Relaxed point defects in AgIn2AsS2 (I-4m2)

Each is one defect in a periodic cell, named by the atoms that it adds and removes. Nearby atoms may have rearranged, and its site needn't be the most stable one. Unless it was free, the lattice is the bulk crystal's, which may come from another functional.

P in place of one S atom (Ag9As9In18PS17, charge +1), loosely relaxed in r2SCAN+rVV10:
54
Lattice="12.4578 0 0 0 12.4578 0 6.2289 6.2289 8.8809" pbc="T T T"
Ag 8.229 3.94 0.017
Ag 12.313 3.965 0.118
Ag 4.132 12.508 0.139
Ag 12.305 12.483 0.123
Ag 4.14 3.989 0.164
P 7.307 8.344 1.398
S 2.032 4.153 1.453
S 6.279 4.161 1.518
S 10.288 4.171 1.529
S 2.125 8.346 1.455
S 2.035 12.524 1.455
S 6.274 12.522 1.514
S 10.275 12.497 1.54
S 9.489 8.343 1.692
In 2.116 6.224 2.839
In 6.413 6.323 2.794
In 2.103 10.448 2.845
In 6.391 10.354 2.798
In 2.081 2.105 2.905
In 6.286 2.105 2.948
In 10.348 2.104 2.945
In 10.222 6.177 3.011
In 10.21 10.491 3.036
As 4.265 6.278 4.286
As 12.446 6.312 4.327
As 4.252 10.339 4.29
As 12.438 10.324 4.335
As 4.179 14.539 4.447
As 12.455 14.548 4.461
As 8.25 6.196 4.645
As 8.324 14.56 4.584
As 8.226 10.466 4.656
In 4.253 4.221 5.892
In 12.438 4.24 5.906
In 4.215 8.303 5.917
In 4.245 12.388 5.895
In 12.448 12.39 5.92
In 12.486 8.312 5.988
In 8.345 8.326 6.103
In 8.329 12.513 6.187
In 8.331 16.604 6.176
S 14.592 12.189 7.244
S 14.581 16.794 7.239
S 14.604 8.265 7.317
S 6.214 8.275 7.437
S 10.464 8.307 7.443
S 6.179 12.332 7.504
S 10.49 12.345 7.502
S 6.191 16.692 7.51
S 10.483 16.709 7.504
Ag 14.229 14.474 7.88
Ag 6.617 14.489 8.522
Ag 10.052 14.51 8.516
Ag 14.457 18.678 8.875

P in place of one S atom (Ag25As25In50PS49, charge -1), relaxed in r2SCAN+rVV10:
150
Lattice="-10.3815 -10.3815 -8.8809 -10.3815 10.3815 -8.8809 10.3815 -10.3815 -8.8809" pbc="T T T"
In -8.306 -12.451 -23.76
In -12.452 -8.3 -23.76
In -8.3 -8.3 -23.767
As -6.216 -12.464 -22.221
As -10.374 -8.297 -22.203
As -6.214 -8.298 -22.223
In -6.219 -10.38 -20.671
In -14.531 -6.214 -20.659
In -6.217 -6.213 -20.671
In -6.234 -14.525 -20.637
In -10.379 -10.357 -20.618
In -10.38 -6.236 -20.615
S -4.164 -14.523 -19.214
S -8.273 -10.353 -19.244
S -4.144 -10.394 -19.248
S -12.481 -6.281 -19.235
S -8.271 -6.26 -19.246
S -4.143 -6.223 -19.247
S -16.604 -2.096 -19.214
S -12.458 -2.104 -19.219
S -8.31 -2.099 -19.22
S -4.163 -2.094 -19.217
Ag -4.146 -16.611 -17.769
Ag -8.328 -12.408 -17.763
Ag -4.102 -8.305 -17.81
Ag -12.424 -4.207 -17.766
Ag -8.33 -4.198 -17.766
Ag -12.455 -0.01 -17.768
Ag -8.313 -0.007 -17.765
Ag -4.156 -12.444 -17.746
Ag -8.27 -8.304 -17.653
Ag -4.155 -4.164 -17.747
P -10.369 -8.299 -16.484
S -2.076 -16.605 -16.297
S -6.245 -12.443 -16.297
S -2.078 -12.45 -16.288
S -6.133 -8.307 -16.286
S -2.064 -8.302 -16.286
S -14.525 -4.169 -16.306
S -6.246 -4.168 -16.302
S -2.079 -4.154 -16.291
S -10.383 -4.138 -16.277
S -18.704 0.002 -16.302
S -14.542 -0.006 -16.309
S -10.389 0.007 -16.293
S -6.233 -0.007 -16.307
S -2.075 0.004 -16.299
In -10.378 -10.272 -14.988
In -10.378 -6.331 -14.979
In -6.233 -14.521 -14.889
In -2.068 -14.53 -14.876
In 2.075 -14.533 -14.875
In -6.257 -10.373 -14.859
In -2.08 -10.375 -14.867
In 2.084 -10.377 -14.866
In -14.502 -6.235 -14.865
In -6.256 -6.236 -14.864
In -2.079 -6.226 -14.869
In 2.085 -6.224 -14.869
In -14.517 -2.089 -14.9
In -10.375 -2.079 -14.882
In -6.234 -2.088 -14.895
In -2.067 -2.07 -14.879
In -14.524 2.078 -14.902
In -10.374 2.083 -14.885
In -6.227 2.077 -14.9
As -4.155 -14.518 -13.331
As 0.002 -14.541 -13.307
As 4.166 -14.514 -13.339
As -8.347 -10.387 -13.325
As -4.16 -10.377 -13.314
As 0.001 -10.378 -13.312
As 4.164 -10.375 -13.314
As -12.416 -6.212 -13.325
As -8.343 -6.212 -13.323
As -4.161 -6.22 -13.317
As 0.002 -6.217 -13.313
As 4.165 -6.221 -13.316
As -12.454 -2.08 -13.324
As -8.301 -2.08 -13.322
As -4.156 -2.081 -13.337
As 0.004 -2.055 -13.31
As -12.455 2.084 -13.332
As -8.297 2.081 -13.33
As -4.159 2.084 -13.336
In -0.002 -12.457 -11.756
In 4.146 -12.45 -11.755
In -8.297 -12.441 -11.755
In -4.149 -12.45 -11.755
In -12.46 -8.297 -11.785
In -8.299 -8.3 -11.786
In -4.153 -8.297 -11.76
In -0.001 -8.296 -11.757
In 4.151 -8.297 -11.757
In -12.468 -4.154 -11.756
In -8.295 -4.156 -11.754
In -4.15 -4.144 -11.757
In -0.002 -4.135 -11.758
In -12.453 0.004 -11.781
In -8.298 0.002 -11.778
In -4.152 0.002 -11.785
In -12.451 4.166 -11.78
In -8.3 4.163 -11.777
S -10.381 -8.304 -10.362
S -10.378 -0.003 -10.361
S -6.23 -0.018 -10.36
S -2.101 0.04 -10.36
S -10.378 4.148 -10.36
S -6.232 4.156 -10.359
S -6.23 -8.31 -10.347
S -2.077 -8.309 -10.342
S 2.072 -8.306 -10.339
S 6.229 -8.308 -10.347
S -10.383 -4.144 -10.344
S -6.22 -4.14 -10.33
S -2.077 -4.131 -10.34
S 2.072 -4.132 -10.341
S -10.384 8.292 -10.345
Ag -10.387 -10.369 -8.914
Ag -6.243 -10.381 -8.892
Ag 6.24 -10.379 -8.892
Ag -10.387 -6.232 -8.907
Ag -6.242 -6.229 -8.891
Ag -2.074 -6.211 -8.891
Ag 2.065 -6.21 -8.887
Ag -10.387 -2.067 -8.885
Ag -6.23 -2.067 -8.851
Ag -2.051 -2.015 -8.89
Ag -10.392 2.074 -8.905
Ag -6.311 2.07 -8.933
Ag -10.39 6.22 -8.887
Ag -6.232 6.217 -8.859
Ag -2.106 2.069 -8.719
S -8.32 -6.222 -7.419
S -4.16 -6.221 -7.427
S -0.009 -6.226 -7.413
S 4.144 -6.221 -7.424
S -8.324 -2.07 -7.406
S -4.144 -2.058 -7.419
S -0.006 -2.086 -7.404
S -8.339 2.079 -7.401
S -4.269 2.076 -7.403
S -8.324 6.228 -7.411
In -4.135 -4.137 -6.016
In 0.006 -4.138 -6.001
In -4.12 0.011 -5.978
As -2.071 -4.135 -4.442
As 2.079 -4.138 -4.44
As -2.031 -0.002 -4.446
In -2.084 -2.057 -2.877

P in place of one S atom (Ag25As25In50PS49, atomic moments summing to 0.7 μB), relaxed in r2SCAN+rVV10:
150
Lattice="-10.3815 -10.3815 -8.8809 -10.3815 10.3815 -8.8809 10.3815 -10.3815 -8.8809" pbc="T T T"
In -8.311 -8.306 -23.769
As -6.228 -12.461 -22.217
As -10.388 -8.303 -22.208
As -6.232 -8.303 -22.213
In -6.227 -10.384 -20.66
In -10.392 -6.222 -20.655
In -6.226 -6.22 -20.664
S -8.303 -6.201 -19.25
S -4.169 -14.521 -19.222
S -8.304 -10.384 -19.246
S -4.169 -10.349 -19.218
S -12.475 -6.203 -19.247
S -4.168 -6.234 -19.222
S -16.608 -2.076 -19.22
S -12.461 -2.064 -19.238
S -8.311 -2.062 -19.242
S -4.166 -2.073 -19.224
Ag -4.168 -12.434 -17.77
Ag -0.005 -12.422 -17.76
Ag -12.384 -8.292 -17.774
Ag -8.343 -8.289 -17.777
Ag -4.166 -4.152 -17.767
Ag -0.007 -4.165 -17.764
Ag -12.431 -4.14 -17.759
Ag -8.339 -4.136 -17.764
Ag -4.216 -8.285 -17.705
Ag 0.013 -8.292 -17.702
P -10.366 -8.301 -16.43
S -2.086 -16.612 -16.303
S -6.249 -12.458 -16.304
S -2.091 -12.457 -16.305
S -6.304 -8.302 -16.28
S -2.102 -8.303 -16.306
S -14.527 -4.151 -16.305
S -2.089 -4.15 -16.305
S -10.384 -4.12 -16.272
S -6.249 -4.149 -16.304
S -18.695 0.002 -16.304
S -14.533 0 -16.304
S -10.381 0.008 -16.296
S -6.234 0.001 -16.305
S -2.082 0.002 -16.303
In -2.088 -14.537 -14.89
In 2.071 -14.535 -14.891
In -6.268 -10.405 -14.86
In -2.087 -10.387 -14.888
In 2.085 -10.386 -14.888
In -10.382 -10.333 -14.948
In -10.381 -6.276 -14.94
In -14.499 -6.208 -14.862
In -6.271 -6.204 -14.857
In -2.09 -6.223 -14.888
In 2.081 -6.224 -14.888
In -14.526 -2.077 -14.887
In -10.386 -2.058 -14.862
In -6.249 -2.075 -14.887
In -2.089 -2.075 -14.888
In 2.072 -2.075 -14.89
In -14.534 2.075 -14.889
In -10.386 2.075 -14.879
In -6.24 2.076 -14.89
In -2.085 2.075 -14.887
As -4.167 -14.525 -13.334
As -0.008 -14.527 -13.334
As 4.152 -14.524 -13.338
As -8.344 -10.395 -13.31
As -4.166 -10.375 -13.331
As -0.001 -10.373 -13.339
As 4.164 -10.375 -13.334
As -12.425 -6.208 -13.311
As -8.343 -6.205 -13.304
As -4.168 -6.227 -13.33
As -0.004 -6.229 -13.338
As 4.161 -6.229 -13.334
As -12.465 -2.064 -13.304
As -8.308 -2.063 -13.302
As -4.167 -2.078 -13.331
As -0.007 -2.075 -13.334
As -12.464 2.08 -13.321
As -8.309 2.08 -13.321
As -4.163 2.078 -13.33
In -4.161 -12.452 -11.766
In 4.149 -12.453 -11.77
In -0.008 -12.45 -11.774
In -8.314 -8.302 -11.773
In -4.165 -8.302 -11.764
In -0.008 -8.301 -11.77
In 4.148 -8.302 -11.767
In -4.163 -4.15 -11.765
In -0.008 -4.152 -11.774
In 4.147 -4.152 -11.769
In -4.176 -0.001 -11.774
In -0.01 -0.001 -11.772
In -12.47 4.149 -11.754
In -8.314 4.15 -11.754
In -4.175 4.161 -11.778
In -12.464 -4.143 -11.744
In -8.314 -4.139 -11.739
In -12.47 0.014 -11.75
In -8.31 0.015 -11.747
S -10.391 -8.299 -10.353
S -2.082 -8.295 -10.356
S 2.07 -8.296 -10.357
S 6.222 -8.298 -10.354
S -2.08 -4.145 -10.357
S 2.069 -4.146 -10.361
S -2.093 -0.005 -10.364
S -6.236 -8.3 -10.349
S -10.39 -4.132 -10.323
S -6.225 -4.138 -10.335
S -10.389 0.034 -10.336
S -6.229 0.038 -10.331
S -10.391 4.14 -10.338
S -6.232 4.144 -10.34
S -10.388 8.3 -10.33
Ag -10.387 -10.366 -8.894
Ag -6.233 -10.374 -8.882
Ag -2.07 -10.37 -8.884
Ag 2.073 -10.372 -8.889
Ag 6.229 -10.369 -8.89
Ag -10.388 -6.231 -8.889
Ag -6.231 -6.225 -8.881
Ag -2.071 -6.213 -8.884
Ag 2.067 -6.214 -8.89
Ag 6.223 -6.223 -8.889
Ag -6.223 -2.05 -8.887
Ag -2.049 -2.068 -8.882
Ag 2.044 -2.067 -8.882
Ag -6.229 6.226 -8.883
Ag -6.138 2.102 -8.814
S -8.312 -6.229 -7.422
S -4.151 -6.228 -7.423
S -0.003 -6.235 -7.415
S 4.142 -6.229 -7.424
S -8.303 -2.074 -7.425
S -4.142 -2.077 -7.426
S -0.003 -2.105 -7.395
S -8.264 2.079 -7.425
S -4.058 2.077 -7.403
S -8.308 6.23 -7.424
In -4.146 -4.154 -6.009
In -0.006 -4.17 -5.986
In 4.134 -4.155 -6.008
In -4.117 -0.024 -5.984
As -2.084 -4.155 -4.428
As 2.072 -4.155 -4.427
As -2.042 -0.011 -4.434
In -2.081 -2.077 -2.869
In 2.068 -2.078 -2.865
In -2.085 2.08 -2.896

One interstitial H atom (Ag9As9HIn18S18, charge +1), loosely relaxed in r2SCAN+rVV10:
55
Lattice="12.4578 0 0 0 12.4578 0 6.2289 6.2289 8.8809" pbc="T T T"
Ag 0.081 8.21 0.033
Ag 4.097 12.424 0.049
Ag 8.253 12.369 0.013
Ag 4.104 3.975 0.081
H 5.223 8.309 0.987
S 10.389 4.158 1.443
S 10.432 8.315 1.419
S 10.387 12.477 1.443
S 6.249 4.136 1.461
S 2.052 4.158 1.458
S 2.181 8.323 1.502
S 2.057 12.485 1.462
S 6.233 12.501 1.468
S 6.458 8.315 1.591
In 10.437 6.231 2.832
In 10.434 10.391 2.828
In 2.092 2.088 2.885
In 6.263 2.087 2.92
In 10.406 2.083 2.86
In 2.102 6.204 2.88
In 2.097 10.428 2.88
In 6.253 6.075 3
In 6.238 10.542 2.993
As 8.385 6.241 4.429
As 12.487 6.231 4.425
As 8.376 10.354 4.417
As 12.483 10.361 4.423
As 4.171 14.537 4.447
As 12.473 14.528 4.437
As 4.154 6.219 4.473
As 4.149 10.384 4.476
As 8.358 14.531 4.455
In 8.348 8.298 6.013
In 12.505 8.292 5.991
In 16.663 8.297 6.026
In 8.35 12.421 5.978
In 12.506 12.441 5.97
In 16.652 12.472 6.022
In 8.341 16.625 5.985
In 12.5 16.604 5.974
In 16.651 16.588 6.031
S 14.579 8.25 7.409
S 6.288 8.271 7.421
S 10.438 8.267 7.402
S 10.441 12.313 7.407
S 6.292 12.438 7.409
S 14.568 12.378 7.407
S 6.29 16.565 7.418
S 14.562 16.594 7.414
S 10.43 16.65 7.418
Ag 9.823 14.451 8.375
Ag 18.625 10.319 8.842
Ag 14.591 14.44 8.774
Ag 14.498 10.251 8.878
Ag 18.632 18.594 8.856

One interstitial H atom (Ag9As9HIn18S18, charge -1), loosely relaxed in r2SCAN+rVV10:
55
Lattice="12.4578 0 0 0 12.4578 0 6.2289 6.2289 8.8809" pbc="T T T"
Ag 4.027 4.043 0.007
Ag 12.392 4.076 0.048
Ag 4.031 8.218 0.034
Ag 12.449 8.253 0.045
Ag 8.137 3.964 0.088
Ag 8.291 12.499 0.07
H 9.912 10.225 0.239
S 10.225 9.057 0.938
S 10.323 3.916 1.402
S 2.054 4.162 1.531
S 6.138 4.176 1.527
S 6.168 8.329 1.525
S 2.074 12.474 1.492
S 6.222 12.498 1.482
S 10.431 12.58 1.507
S 2.047 8.285 1.551
In 10.649 6.368 2.166
In 2.064 2.076 2.928
In 6.263 2.095 2.928
In 2.095 10.395 2.905
In 6.275 10.42 2.901
In 10.413 10.559 2.934
In 6.399 6.239 2.969
In 14.521 6.205 3.03
In 10.419 14.548 3
As 8.659 6.225 4.226
As 12.313 6.133 4.366
As 4.247 6.238 4.442
As 12.483 10.316 4.468
As 4.188 10.39 4.457
As 8.339 10.392 4.476
As 4.166 14.538 4.478
As 8.32 14.565 4.517
As 12.498 14.514 4.552
In 8.374 4.293 5.944
In 8.384 8.185 5.901
In 12.484 8.154 5.951
In 4.227 8.296 6.014
In 12.485 12.387 6.037
In 8.323 12.465 6.044
In 16.638 12.455 6.033
In 4.222 16.635 6.014
In 12.486 16.657 6.04
S 6.342 8.315 7.37
S 10.427 8.278 7.398
S 14.573 8.285 7.361
S 6.324 16.632 7.388
S 10.401 16.561 7.448
S 14.588 16.701 7.424
S 6.255 12.436 7.459
S 10.412 12.415 7.456
S 14.572 12.352 7.464
Ag 14.133 14.457 8.658
Ag 18.631 6.208 8.842
Ag 10.317 18.619 8.865

One interstitial H atom (Ag9As9HIn18S18, atomic moments summing to 0.6 μB), loosely relaxed in r2SCAN+rVV10:
55
Lattice="12.4578 0 0 0 12.4578 0 6.2289 6.2289 8.8809" pbc="T T T"
Ag 8.161 3.962 0.019
Ag 4.042 8.248 0.007
Ag 4.092 12.399 0.012
Ag 8.301 12.408 0.039
Ag 12.369 8.192 0.155
H 9.974 10.021 0.319
S 10.215 8.945 1.144
S 10.366 4.03 1.359
S 2.066 4.159 1.486
S 6.174 4.172 1.478
S 2.054 8.309 1.516
S 6.158 8.345 1.513
S 2.057 12.477 1.464
S 6.237 12.499 1.459
S 10.423 12.612 1.473
In 10.534 6.211 2.574
In 2.082 2.078 2.894
In 6.257 2.098 2.896
In 10.412 2.143 2.948
In 2.143 6.211 2.934
In 6.332 6.237 2.901
In 2.104 10.412 2.888
In 6.266 10.437 2.89
In 10.411 10.653 2.99
As 8.5 6.248 4.314
As 4.246 6.222 4.444
As 12.46 6.206 4.384
As 4.188 10.394 4.448
As 4.171 14.523 4.448
As 12.505 10.386 4.471
As 8.317 10.457 4.488
As 12.495 14.542 4.493
As 8.323 14.575 4.475
In 8.388 8.282 5.923
In 8.356 4.237 5.975
In 4.218 8.3 5.988
In 12.491 8.253 5.964
In 12.491 12.453 6.042
In 16.642 12.457 6.024
In 4.215 16.602 5.995
In 12.469 16.648 6.002
In 8.315 12.518 6.069
S 14.583 8.244 7.363
S 6.329 8.263 7.357
S 10.436 8.271 7.391
S 6.3 16.556 7.406
S 10.413 16.599 7.427
S 14.571 16.636 7.392
S 10.417 12.437 7.452
S 14.58 12.365 7.453
S 6.241 12.464 7.478
Ag 14.14 14.444 8.675
Ag 6.213 10.265 8.849
Ag 18.624 18.605 8.818
Ag 10.278 10.275 8.859

One interstitial Zn atom (Ag9As9In18S18Zn, charge +2), relaxed in r2SCAN+rVV10:
55
Lattice="12.4578 0 0 0 12.4578 0 6.2289 6.2289 8.8809" pbc="T T T"
Ag 4.011 4.098 0.019
Ag 12.458 4.095 0.022
Ag 4.019 12.43 0.023
Ag 12.436 12.425 0.029
Ag 4.144 8.264 0.126
Zn 8.335 8.344 0.134
Ag 12.397 8.257 0.121
Ag 8.249 3.947 0.202
Ag 8.233 12.553 0.152
S 6.373 8.354 1.436
S 2.056 4.195 1.543
S 6.156 4.21 1.478
S 10.42 4.204 1.472
S 2.077 8.35 1.527
S 10.275 8.356 1.469
S 2.053 12.503 1.533
S 6.156 12.501 1.493
S 10.405 12.508 1.483
In 2.077 2.113 2.92
In 6.299 2.124 2.856
In 10.304 2.124 2.856
In 6.266 6.242 2.923
In 10.378 6.229 2.931
In 2.092 6.262 2.93
In 2.085 10.428 2.924
In 6.259 10.45 2.927
In 10.37 10.467 2.936
As 4.175 6.279 4.48
As 8.323 6.265 4.494
As 12.476 6.288 4.479
As 4.168 10.384 4.48
As 8.316 10.426 4.501
As 12.47 10.384 4.481
As 4.234 14.555 4.474
As 8.308 14.581 4.496
As 12.381 14.558 4.47
In 12.356 16.69 6.046
In 8.336 8.34 6.051
In 12.463 8.33 6.07
In 16.667 8.326 6.066
In 4.28 12.43 6.066
In 12.355 12.43 6.064
In 8.323 12.498 6.06
Ag 14.523 14.57 6.106
In 4.293 16.679 6.053
In 8.33 16.653 6.064
S 14.573 8.321 7.44
S 6.278 8.302 7.465
S 10.403 8.307 7.468
S 6.289 12.478 7.517
S 10.363 12.481 7.526
S 6.294 16.595 7.514
S 10.375 16.596 7.52
S 14.557 12.515 7.629
S 14.57 16.643 7.61

One interstitial Zn atom (Ag9As9In18S18Zn), loosely relaxed in r2SCAN+rVV10:
55
Lattice="12.4578 0 0 0 12.4578 0 6.2289 6.2289 8.8809" pbc="T T T"
Ag 12.386 12.407 0.027
Ag 8.318 0.202 0.139
Ag 3.922 4.02 0.061
Ag 12.3 4.008 0.061
Ag 4.038 8.159 0.125
Ag 12.196 8.162 0.052
Ag 4.107 12.537 0.114
Ag 8.25 3.917 0.268
S 6.318 9.176 0.743
S 6.086 3.91 1.448
Zn 8.002 7.799 1.389
S 1.959 4.167 1.55
S 1.956 8.332 1.479
S 2.037 12.535 1.518
S 6.259 12.683 1.5
S 10.371 4.136 1.629
S 10.415 12.5 1.597
S 10.253 8.236 1.679
In 6.592 6.071 2.559
In 6.249 10.56 2.759
In 2.192 6.258 2.917
In 2.083 10.422 2.875
In 14.499 2.109 2.98
In 10.352 10.436 3.014
In 6.218 14.544 3.089
In 10.358 14.532 3.065
In 10.396 6.118 3.177
As 4.456 6.32 4.183
As 4.207 10.407 4.365
As 12.588 6.252 4.514
As 8.228 10.292 4.471
As 12.486 10.385 4.475
As 8.273 5.989 4.637
As 8.299 14.493 4.641
As 4.105 14.566 4.569
As 12.461 14.585 4.616
In 4.339 4.34 5.872
In 4.265 8.281 5.892
In 8.321 8.162 6.005
In 16.632 12.411 6.022
In 12.527 8.321 6.059
In 8.282 12.338 6.079
In 12.419 12.427 6.07
In 12.477 16.708 6.158
In 8.374 16.516 6.302
S 14.741 17.012 7.314
S 6.252 8.272 7.428
S 10.416 8.311 7.393
S 14.685 8.393 7.354
S 14.556 12.3 7.487
S 6.201 12.368 7.49
S 10.373 12.393 7.51
S 6.189 16.542 7.546
S 10.455 16.656 7.625
Ag 14.51 14.664 7.691

One interstitial Na atom (Ag9As9In18NaS18, charge -1), relaxed in r2SCAN+rVV10:
55
Lattice="12.4578 0 0 0 12.4578 0 6.2289 6.2289 8.8809" pbc="T T T"
Ag 12.346 8.282 0.111
Ag 12.417 12.322 0.105
Ag 8.265 8.149 0.187
S 10.145 12.778 1.055
S 10.366 4.119 1.327
S 2.146 4.209 1.471
S 6.198 4.176 1.466
S 2.068 8.338 1.509
S 6.156 8.324 1.504
S 2.091 12.461 1.474
S 6.002 12.452 1.53
S 10.365 8.251 1.612
In 10.668 10.744 2.449
In 10.343 2.086 2.765
In 10.524 6.015 2.826
In 2.074 2.103 2.855
In 6.23 2.097 2.883
In 6.28 6.234 2.905
In 2.061 6.251 2.94
In 2.093 10.4 2.952
In 6.276 10.376 2.957
As 8.486 10.425 4.307
As 8.382 6.303 4.436
Na 10.488 8.411 4.44
As 12.439 10.364 4.44
As 4.148 14.531 4.439
As 8.322 14.573 4.41
As 12.416 14.571 4.354
As 4.189 6.242 4.466
As 4.185 10.339 4.524
As 12.506 6.413 4.571
In 12.452 4.203 5.921
In 8.33 12.443 5.936
In 12.478 12.48 5.923
In 8.312 4.205 5.973
In 16.637 12.456 6.023
In 16.631 16.611 5.997
In 16.616 8.264 6.11
In 8.091 8.44 6.051
In 12.817 8.595 6.437
S 10.323 8.288 7.27
S 14.527 16.382 7.348
S 6.286 12.525 7.405
S 10.416 12.451 7.368
S 14.537 12.475 7.403
S 10.401 16.538 7.374
S 6.255 16.576 7.413
S 6.193 8.29 7.548
S 14.856 8.066 7.825
Ag 10.226 6.187 8.695
Ag 10.365 10.272 8.767
Ag 14.396 10.339 8.766
Ag 6.276 10.425 8.879
Ag 10.273 14.428 8.879
Ag 14.074 18.225 8.88

One interstitial Na atom (Ag25As25In50NaS50, charge +1), relaxed in r2SCAN+rVV10:
151
Lattice="-10.3815 -10.3815 -8.8809 -10.3815 10.3815 -8.8809 10.3815 -10.3815 -8.8809" pbc="T T T"
In -8.307 -8.305 -23.751
In -8.294 -12.458 -23.737
In -12.461 -8.256 -23.707
As -6.22 -12.449 -22.185
As -10.373 -8.304 -22.176
As -6.225 -8.303 -22.204
In -6.245 -6.217 -20.661
In -6.231 -14.529 -20.635
In -6.23 -10.368 -20.631
In -10.374 -10.35 -20.579
In -14.544 -6.205 -20.625
In -10.391 -6.211 -20.637
S -4.16 -2.134 -19.358
S -4.154 -6.225 -19.255
S -4.154 -14.541 -19.229
S -4.151 -10.373 -19.226
S -8.286 -10.348 -19.193
S -12.463 -6.211 -19.22
S -8.305 -6.194 -19.233
S -16.627 -2.076 -19.231
S -12.474 -2.08 -19.216
S -8.323 -2.066 -19.237
Ag -4.155 -16.6 -17.756
Ag -4.158 -12.454 -17.781
Ag -8.279 -12.448 -17.784
Ag -4.149 -8.29 -17.779
Ag -8.261 -8.243 -17.76
Ag -8.3 -4.125 -17.76
Na -2.106 -2.07 -17.762
Ag 0 -20.66 -17.693
Ag -12.459 -8.27 -17.742
Ag -4.182 -4.268 -17.693
Ag -16.614 -4.134 -17.749
Ag -12.452 -4.147 -17.74
Ag -16.617 -0.009 -17.75
Ag -12.462 -0.004 -17.746
Ag -8.283 -0.012 -17.732
S -2.086 -16.613 -16.293
S -6.224 -12.455 -16.301
S -2.09 -12.463 -16.309
S -10.363 -8.284 -16.328
S -6.208 -8.29 -16.291
S -2.089 -8.309 -16.294
S -14.545 -4.143 -16.299
S -10.376 -4.146 -16.297
S -6.242 -4.139 -16.274
S -18.698 -0.012 -16.282
S -14.548 -0.006 -16.297
S -10.38 -0.009 -16.302
S -6.223 -0.005 -16.26
S -2.06 -4.139 -16.172
S -2.143 -0.014 -16.181
In -6.226 -14.527 -14.885
In -2.088 -14.528 -14.882
In 2.046 -14.539 -14.904
In -10.365 -10.371 -14.938
In -6.221 -10.378 -14.892
In -2.085 -10.398 -14.886
In 2.053 -10.384 -14.895
In -10.382 -6.226 -14.891
In -6.233 -6.229 -14.863
In 2.07 -6.237 -14.872
In -14.533 -2.075 -14.876
In -10.381 -2.077 -14.877
In -14.536 2.072 -14.89
In -10.374 2.069 -14.896
In -6.222 2.091 -14.859
In -2.077 -6.292 -14.82
In -6.238 -2.076 -14.845
In -2.077 -2.068 -14.629
As 4.134 -14.542 -13.362
As -8.312 -10.368 -13.352
As 4.145 -10.364 -13.355
As -4.16 -14.525 -13.319
As -0.013 -14.527 -13.324
As -4.157 -10.382 -13.323
As -0.012 -10.383 -13.325
As -12.464 -6.215 -13.34
As -8.317 -6.222 -13.317
As -4.167 -6.227 -13.293
As 0.01 -6.232 -13.291
As 4.153 -6.216 -13.326
As -12.458 -2.071 -13.323
As -8.318 -2.072 -13.3
As -12.455 2.07 -13.341
As -8.312 2.078 -13.32
As -4.16 2.088 -13.285
As -4.216 -2.077 -13.213
As 0.066 -2.071 -13.219
In -8.272 -12.45 -11.814
In -4.159 -12.451 -11.758
In -0.03 -12.453 -11.763
In 4.073 -12.454 -11.833
In -12.469 -8.291 -11.789
In -8.31 -8.308 -11.774
In -4.159 -8.317 -11.752
In 4.146 -8.298 -11.78
In -12.467 -4.147 -11.769
In -12.465 0.005 -11.768
In -8.316 0.011 -11.751
In -12.466 4.148 -11.791
In -8.315 4.162 -11.773
In -0.002 -8.322 -11.749
In -8.318 -4.153 -11.75
In -4.168 -4.179 -11.696
In 0.004 -4.177 -11.705
In -4.169 0.032 -11.701
S -10.415 8.331 -10.457
S -10.402 -8.317 -10.369
S -6.245 -8.336 -10.351
S 2.086 -8.343 -10.351
S 6.23 -8.292 -10.363
S -10.404 4.167 -10.364
S -2.081 -8.323 -10.341
S -10.398 -4.154 -10.346
S -6.259 -4.186 -10.314
S -2.079 -4.175 -10.308
S 2.093 -4.174 -10.318
S -10.396 0.015 -10.346
S -6.257 0.026 -10.315
S -2.082 0.017 -10.309
S -6.251 4.184 -10.348
Ag 6.057 -10.389 -9.004
Ag -6.282 -6.277 -8.875
Ag -2.082 -6.26 -8.856
Ag 2.119 -6.271 -8.896
Ag -10.41 -6.232 -8.909
Ag -10.397 -2.061 -8.904
Ag -6.266 -2.076 -8.914
Ag -2.081 -2.075 -8.883
Ag -10.404 2.099 -8.9
Ag -6.28 2.126 -8.885
Ag -10.313 6.205 -8.895
S 0.023 -6.254 -7.453
S -4.182 -2.079 -7.458
S 0.008 -2.075 -7.454
S -4.187 2.1 -7.452
S -4.188 -6.253 -7.449
S -8.354 -6.245 -7.419
S 4.161 -6.232 -7.407
S -8.332 -2.077 -7.43
S -8.346 2.084 -7.416
S -8.312 6.238 -7.395
In -4.19 -4.164 -6.064
In 0.02 -4.166 -6.067
In -4.188 0.009 -6.071
In -4.16 4.158 -6.014
As -2.085 -4.216 -4.549
As 2.063 -4.156 -4.466
As -2.092 0.068 -4.543
In -2.085 -2.076 -3.135

One interstitial Al atom (Ag9AlAs9In18S18, charge +3), relaxed in r2SCAN+rVV10:
55
Lattice="12.4578 0 0 0 12.4578 0 6.2289 6.2289 8.8809" pbc="T T T"
Ag 12.453 4.106 0.004
Ag 12.484 12.438 0.049
Ag 4.01 4.115 0.052
Ag 8.228 4.164 0.066
Al 8.414 8.428 0.147
Ag 8.237 0.126 0.15
Ag 12.437 8.245 0.177
Ag 4.178 8.276 0.179
S 10.394 4.261 1.417
S 6.482 8.395 1.413
S 2.039 4.187 1.547
S 6.179 4.243 1.459
S 10.273 8.393 1.486
S 2.103 12.481 1.532
S 6.161 12.541 1.486
S 10.427 12.529 1.458
S 2.116 8.342 1.576
In 10.193 2.175 2.757
In 2.076 2.095 2.887
In 6.251 2.165 2.856
In 6.269 6.231 2.944
In 10.366 6.226 2.942
In 6.279 10.53 2.948
In 2.115 6.232 2.952
In 2.117 10.435 2.953
In 10.397 10.558 2.99
As 12.313 14.462 4.355
As 4.184 6.284 4.523
As 8.324 6.297 4.512
As 12.475 6.315 4.478
As 4.193 10.409 4.516
As 12.507 10.373 4.52
As 8.331 10.462 4.524
As 4.204 14.597 4.501
As 8.279 14.608 4.485
In 12.102 4.177 5.845
Ag 14.329 14.886 5.953
In 12.461 8.324 6.127
In 16.672 8.346 6.097
In 8.339 8.371 6.074
In 12.315 12.446 6.065
In 4.333 12.497 6.06
In 8.345 12.543 6.077
In 4.378 16.684 6.112
In 8.306 16.669 6.065
S 6.287 8.305 7.484
S 10.395 8.332 7.497
S 14.577 8.374 7.478
S 6.318 12.504 7.534
S 10.344 16.579 7.527
S 10.372 12.507 7.565
S 14.593 12.758 7.636
S 6.347 16.588 7.579
S 14.717 16.579 7.751
Ag 10.273 18.66 8.867
